Relaxed surfaces of BaY2O4 (Pnma)

Miller indices refer to the conventional cell with roughly a = 10.4 Å, b = 3.5 Å, c = 12.1 Å. A slab's termination, or an adsorbate's site, needn't be the most stable one. Unless it was free, the lattice is the bulk crystal's, which may come from another functional.

A (100) slab with F added as an adsorbate (8 Ba, 1 F, 32 O and 16 Y atoms, net moment 1 μB), relaxed in r2SCAN with the first 40 atoms held:
57
Lattice="6.9103 0 0 0 12.1266 0 0 0 26.2788" pbc="T T F"
Ba 4.266 7.094 6.676
Ba 6.256 1.938 6.876
O 4.343 4.69 7.146
O 0.73 3.987 7.299
O 0.768 0.163 8.017
O 4.437 0.175 8.057
Y 2.509 4.539 8.441
O 2.664 6.869 8.476
O 5.952 7.006 8.49
Y 2.6 10.992 8.528
Y 6.035 4.764 8.609
Y 6.041 10.825 8.659
O 4.251 9.52 8.983
O 0.935 9.615 9.119
O 6.03 2.594 9.456
O 2.604 2.675 9.702
Y 0.897 7.457 9.771
O 0.864 5.216 10.033
Y 4.32 1.358 10.113
Y 4.303 7.429 10.067
Y 0.872 1.372 10.156
O 4.349 5.189 10.162
O 2.583 11.947 10.43
O 6.063 11.889 10.506
O 2.545 7.957 11.434
O 6.068 8.029 11.432
Ba 0.871 10.272 11.842
Ba 6.039 4.209 11.936
Ba 2.595 4.321 11.851
Ba 4.316 10.384 11.928
O 4.365 1.893 12.345
O 0.843 1.965 12.347
O 0.847 5.825 13.273
O 4.328 5.883 13.348
Y 6.039 7.435 13.622
O 2.561 11.252 13.617
Y 2.607 1.366 13.712
Y 2.591 7.421 13.666
O 6.046 11.279 13.746
Y 6.014 1.394 14.008
O 4.305 8.775 14.063
O 0.858 8.703 14.325
O 5.982 3.545 14.644
O 2.639 3.397 14.852
Y 0.851 4.778 15.11
Y 0.91 10.88 15.16
O 4.229 0.777 15.296
O 0.968 0.949 15.282
Y 4.23 10.628 15.29
Y 4.347 4.921 15.412
O 2.475 6.277 15.673
O 6.205 6.265 15.731
O 6.118 9.96 16.458
O 2.484 10.309 16.541
Ba 1.015 7.943 16.91
Ba 2.797 1.789 16.983
F 4.05 3.924 17.42

A (100) slab with F added as an adsorbate (8 Ba, 1 F, 32 O and 16 Y atoms, net moment 1 μB), relaxed in r2SCAN with the first 40 atoms held:
57
Lattice="6.9103 0 0 0 12.1266 0 0 0 26.2788" pbc="T T F"
Ba 4.266 7.094 6.676
Ba 6.256 1.938 6.876
O 4.343 4.69 7.146
O 0.73 3.987 7.299
O 0.768 0.163 8.017
O 4.437 0.175 8.057
Y 2.509 4.539 8.441
O 2.664 6.869 8.476
O 5.952 7.006 8.49
Y 2.6 10.992 8.528
Y 6.035 4.764 8.609
Y 6.041 10.825 8.659
O 4.251 9.52 8.983
O 0.935 9.615 9.119
O 6.03 2.594 9.456
O 2.604 2.675 9.702
Y 0.897 7.457 9.771
O 0.864 5.216 10.033
Y 4.32 1.358 10.113
Y 4.303 7.429 10.067
Y 0.872 1.372 10.156
O 4.349 5.189 10.162
O 2.583 11.947 10.43
O 6.063 11.889 10.506
O 2.545 7.957 11.434
O 6.068 8.029 11.432
Ba 0.871 10.272 11.842
Ba 6.039 4.209 11.936
Ba 2.595 4.321 11.851
Ba 4.316 10.384 11.928
O 4.365 1.893 12.345
O 0.843 1.965 12.347
O 0.847 5.825 13.273
O 4.328 5.883 13.348
Y 6.039 7.435 13.622
O 2.561 11.252 13.617
Y 2.607 1.366 13.712
Y 2.591 7.421 13.666
O 6.046 11.279 13.746
Y 6.014 1.394 14.008
O 4.305 8.783 14.072
O 0.86 8.695 14.325
O 5.981 3.546 14.648
O 2.705 3.402 14.847
Y 0.892 10.842 15.141
O 4.201 0.796 15.307
O 0.944 0.931 15.271
Y 0.867 4.726 15.255
Y 4.356 4.964 15.26
Y 4.212 10.66 15.303
O 2.529 6.291 15.664
O 6.166 6.273 15.719
O 6.1 9.944 16.466
O 2.457 10.343 16.554
Ba 1.007 7.912 16.912
Ba 2.493 1.75 16.991
F 1.19 3.896 17.358

A (100) slab (8 Ba, 32 O and 16 Y atoms), relaxed in r2SCAN with the first 40 atoms held:
56
Lattice="6.9103 0 0 0 12.1266 0 0 0 26.2788" pbc="T T F"
Ba 4.266 7.094 6.676
Ba 6.256 1.938 6.876
O 4.343 4.69 7.146
O 0.73 3.987 7.299
O 0.768 0.163 8.017
O 4.437 0.175 8.057
Y 2.509 4.539 8.441
O 2.664 6.869 8.476
O 5.952 7.006 8.49
Y 2.6 10.992 8.528
Y 6.035 4.764 8.609
Y 6.041 10.825 8.659
O 4.251 9.52 8.983
O 0.935 9.615 9.119
O 6.03 2.594 9.456
O 2.604 2.675 9.702
Y 0.897 7.457 9.771
O 0.864 5.216 10.033
Y 4.32 1.358 10.113
Y 4.303 7.429 10.067
Y 0.872 1.372 10.156
O 4.349 5.189 10.162
O 2.583 11.947 10.43
O 6.063 11.889 10.506
O 2.545 7.957 11.434
O 6.068 8.029 11.432
Ba 0.871 10.272 11.842
Ba 6.039 4.209 11.936
Ba 2.595 4.321 11.851
Ba 4.316 10.384 11.928
O 4.365 1.893 12.345
O 0.843 1.965 12.347
O 0.847 5.825 13.273
O 4.328 5.883 13.348
Y 6.039 7.435 13.622
O 2.561 11.252 13.617
Y 2.607 1.366 13.712
Y 2.591 7.421 13.666
O 6.046 11.279 13.746
Y 6.014 1.394 14.008
O 4.307 8.739 14.077
O 0.881 8.657 14.323
O 5.976 3.551 14.661
O 2.658 3.456 14.798
Y 0.869 4.761 15.119
Y 0.875 10.827 15.168
O 4.246 0.805 15.305
O 0.959 0.942 15.289
Y 4.31 4.928 15.25
Y 4.402 10.6 15.336
O 2.472 6.24 15.722
O 6.142 6.227 15.763
O 6.181 10.051 16.48
O 2.567 10.751 16.633
Ba 0.659 8 16.901
Ba 2.644 1.028 17.103
